Relaxed crystal structures

In2GeSe5 (R-3m), relaxed in r2SCAN+rVV10:
{"group": "R-3m", "cell": {"a": 3.794, "c": 46.183}, "sites": [["In", "6c", 0, 0, 0.1232], ["Ge", "3a", 0, 0, 0], ["Se", "3b", 0, 0, 0.5], ["Se", "6c", 0, 0, 0.3021], ["Se", "6c", 0, 0, 0.4243]]}

In2GeSe5 (P-1), relaxed in r2SCAN+rVV10:
{"group": "P-1", "cell": {"a": 10.105, "b": 10.881, "c": 7.891, "alpha": 90.13, "beta": 100.93, "gamma": 105.34}, "sites": [["In", "2i", 0.3169, 0.6988, 0.4558], ["In", "2i", 0.3134, 0.7097, 0.9523], ["In", "2i", 0.1121, 0.389, 0.6523], ["In", "2i", 0.1029, 0.9189, 0.1696], ["Ge", "2i", 0.2982, 0.0687, 0.7066], ["Ge", "2i", 0.2912, 0.3276, 0.1883], ["Se", "2i", 0.0775, 0.1602, 0.153], ["Se", "2i", 0.1173, 0.6737, 0.1694], ["Se", "2i", 0.3135, 0.455, 0.9461], ["Se", "2i", 0.3095, 0.9593, 0.9663], ["Se", "2i", 0.0886, 0.1381, 0.6216], ["Se", "2i", 0.1151, 0.6355, 0.651], ["Se", "2i", 0.3136, 0.4445, 0.4508], ["Se", "2i", 0.3141, 0.9555, 0.4594], ["Se", "2i", 0.4861, 0.2359, 0.2458], ["Se", "2i", 0.4883, 0.2584, 0.7529]]}

In2GeSe5 (Cmc21), relaxed in r2SCAN+rVV10:
{"group": "Cmc2_1", "cell": {"a": 19.835, "b": 6.962, "c": 6.52}, "sites": [["Ge", "4a", 0, 0.3484, 0], ["In", "8b", 0.1904, 0.3274, 0.0202], ["Se", "4a", 0, 0.3335, 0.3698], ["Se", "8b", 0.0885, 0.8442, 0.3741], ["Se", "8b", 0.1901, 0.3046, 0.4236]]}

In2GeSe5 (Pc), relaxed in r2SCAN+rVV10:
{"group": "Pc", "cell": {"a": 16.034, "b": 16.329, "c": 6.994, "beta": 98.23}, "sites": [["In", "2a", 0, 0.0615, 0], ["In", "2a", 0.0007, 0.1886, 0.4993], ["In", "2a", 0.0023, 0.3125, 0.0042], ["In", "2a", 0.003, 0.4366, 0.4987], ["In", "2a", 0.2624, 0.0631, 0.7604], ["In", "2a", 0.2635, 0.1872, 0.2572], ["In", "2a", 0.2648, 0.4382, 0.2605], ["In", "2a", 0.2665, 0.3111, 0.7615], ["Ge", "2a", 0.5934, 0.3241, 0.5207], ["Ge", "2a", 0.6348, 0.0215, 0.0564], ["Ge", "2a", 0.6362, 0.4782, 0.204], ["Ge", "2a", 0.676, 0.1766, 0.7399], ["Se", "2a", 0.1588, 0.0625, 0.0573], ["Se", "2a", 0.1598, 0.1887, 0.558], ["Se", "2a", 0.1611, 0.3126, 0.0591], ["Se", "2a", 0.1617, 0.4363, 0.5579], ["Se", "2a", 0.3445, 0.0621, 0.4527], ["Se", "2a", 0.3473, 0.4365, 0.9534], ["Se", "2a", 0.3477, 0.3117, 0.4506], ["Se", "2a", 0.3489, 0.1861, 0.9542], ["Se", "2a", 0.5228, 0.4298, 0.6667], ["Se", "2a", 0.535, 0.1972, 0.5928], ["Se", "2a", 0.538, 0.0002, 0.274], ["Se", "2a", 0.581, 0.3442, 0.1828], ["Se", "2a", 0.6933, 0.1546, 0.0781], ["Se", "2a", 0.7335, 0.4994, 0.9868], ["Se", "2a", 0.7353, 0.3033, 0.6706], ["Se", "2a", 0.7479, 0.0718, 0.5914], ["Se", "2a", 0.9229, 0.3133, 0.3092], ["Se", "2a", 0.9245, 0.0637, 0.3102], ["Se", "2a", 0.9261, 0.1882, 0.8124], ["Se", "2a", 0.9285, 0.4375, 0.8103]]}

In2GeSe5 (P21/c), relaxed in r2SCAN+rVV10:
{"group": "P2_1/c", "cell": {"a": 7.961, "b": 6.633, "c": 20.756, "beta": 100.88}, "sites": [["Ge", "4e", 0.0296, 0.8548, 0.0581], ["In", "4e", 0.3547, 0.8418, 0.2136], ["In", "4e", 0.8613, 0.8492, 0.2154], ["Se", "4e", 0.0297, 0.2144, 0.0557], ["Se", "4e", 0.3026, 0.7155, 0.0967], ["Se", "4e", 0.7989, 0.7147, 0.0991], ["Se", "4e", 0.3559, 0.2435, 0.2103], ["Se", "4e", 0.852, 0.2483, 0.2065]]}

In2GeSe5 (C2221), relaxed in r2SCAN+rVV10:
{"group": "C222_1", "cell": {"a": 5.894, "b": 26.393, "c": 5.82}, "sites": [["Ge", "4b", 0, 0.0443, 0.25], ["In", "4b", 0, 0.6351, 0.25], ["In", "4b", 0, 0.2463, 0.25], ["Se", "4a", 0.2508, 0, 0], ["Se", "8c", 0.2213, 0.091, 0.5133], ["Se", "8c", 0.7632, 0.1904, 0.531]]}

In2GeSe5 (Pnma), relaxed in r2SCAN+rVV10:
{"group": "Pbnm", "cell": {"a": 10.977, "b": 10.566, "c": 7.935}, "sites": [["In", "4a", 0, 0, 0], ["In", "4c", 0.1289, 0.3757, 0.25], ["Ge", "4c", 0.1642, 0.3389, 0.75], ["Se", "4c", 0.3806, 0.3757, 0.75], ["Se", "4c", 0.3636, 0.4078, 0.25], ["Se", "4c", 0.4065, 0.0476, 0.75], ["Se", "8d", 0.1561, 0.21, 0.505]]}

In2GeSe5 (Pc), relaxed in r2SCAN+rVV10:
{"group": "Pc", "cell": {"a": 16.672, "b": 16.306, "c": 6.991, "beta": 105.44}, "sites": [["In", "2a", 0.0054, 0.063, -0.0019], ["In", "2a", 0.0036, 0.1888, 0.5014], ["In", "2a", 0.0025, 0.3127, 0.0014], ["In", "2a", 0, 0.4376, 0.5], ["In", "2a", 0.2638, 0.062, 0.8399], ["In", "2a", 0.2649, 0.1891, 0.3407], ["In", "2a", 0.2601, 0.4369, 0.3363], ["In", "2a", 0.2613, 0.3135, 0.8335], ["Ge", "2a", 0.6716, 0.3233, 0.4373], ["Ge", "2a", 0.6257, -0.0224, 0.3896], ["Ge", "2a", 0.6321, 0.4781, 0.7449], ["Ge", "2a", 0.5863, 0.1766, 0.1951], ["Se", "2a", 0.162, 0.0634, 0.1059], ["Se", "2a", 0.1604, 0.1876, 0.606], ["Se", "2a", 0.1595, 0.3118, 0.105], ["Se", "2a", 0.157, 0.4374, 0.6026], ["Se", "2a", 0.3448, 0.0637, 0.5568], ["Se", "2a", 0.3415, 0.4384, 1.0536], ["Se", "2a", 0.3461, 0.3144, 0.5571], ["Se", "2a", 0.3447, 0.1892, 1.0533], ["Se", "2a", 0.5364, 0.4991, -0.0662], ["Se", "2a", 0.5313, 0.3045, 0.2532], ["Se", "2a", 0.5153, -0.0716, 0.8199], ["Se", "2a", 0.69, 0.3449, 0.7817], ["Se", "2a", 0.5711, 0.1565, 0.8524], ["Se", "2a", 0.743, 0.4278, 0.309], ["Se", "2a", 0.7275, 0.1951, 0.383], ["Se", "2a", 0.7216, -0.0018, 0.2013], ["Se", "2a", 0.926, 0.3118, 0.2862], ["Se", "2a", 0.9314, 0.063, 0.2869], ["Se", "2a", 0.9274, 0.1874, 0.7874], ["Se", "2a", 0.9255, 0.4366, 0.7885]]}

In2GeSe5 (C2221), relaxed in r2SCAN+rVV10:
{"group": "C222_1", "cell": {"a": 5.833, "b": 132.95, "c": 5.832}, "sites": [["Ge", "4b", 0, 0.009, 0.25], ["Ge", "4b", 0, 0.5269, 0.25], ["Ge", "4b", 0, 0.4551, 0.25], ["Ge", "4b", 0, 0.937, 0.25], ["Ge", "4b", 0, 0.0808, 0.25], ["In", "4b", 0, 0.5989, 0.25], ["In", "4b", 0, 0.1215, 0.25], ["In", "4b", 0, 0.3778, 0.25], ["In", "4b", 0, 0.8553, 0.25], ["In", "4b", 0, 0.337, 0.25], ["In", "4b", 0, 0.686, 0.25], ["In", "4b", 0, 0.8142, 0.25], ["In", "4b", 0, 0.2088, 0.25], ["In", "4b", 0, 0.7271, 0.25], ["In", "4b", 0, 0.2499, 0.25], ["Se", "4a", 0.2456, 0, 0], ["Se", "8c", 0.25, 0.018, 0.4959], ["Se", "8c", 0.7455, 0.0359, 0.4997], ["Se", "8c", 0.2492, 0.0539, 0.505], ["Se", "8c", 0.7508, 0.0715, 0.4928], ["Se", "8c", 0.2232, 0.0899, 0.5149], ["Se", "8c", 0.7681, 0.1099, 0.5273], ["Se", "8c", 0.2695, 0.1337, 0.4739], ["Se", "8c", 0.749, 0.1538, 0.4623], ["Se", "8c", 0.2278, 0.174, 0.4763], ["Se", "8c", 0.7279, 0.1978, 0.5236], ["Se", "8c", 0.25, 0.218, 0.5381], ["Se", "8c", 0.772, 0.2381, 0.5236]]}

In2GeSe5 (Cmce), relaxed in r2SCAN+rVV10:
{"group": "Cmce", "cell": {"a": 7.728, "b": 11.835, "c": 19.713}, "sites": [["In", "8d", 0.2434, 0, 0], ["In", "8f", 0, 0.0182, 0.1599], ["Ge", "8f", 0, 0.0125, 0.3524], ["Se", "8f", 0, 0.1356, 0.4477], ["Se", "8f", 0, 0.1405, 0.0499], ["Se", "8f", 0, 0.1428, 0.2648], ["Se", "16g", 0.2363, 0.116, 0.6337]]}
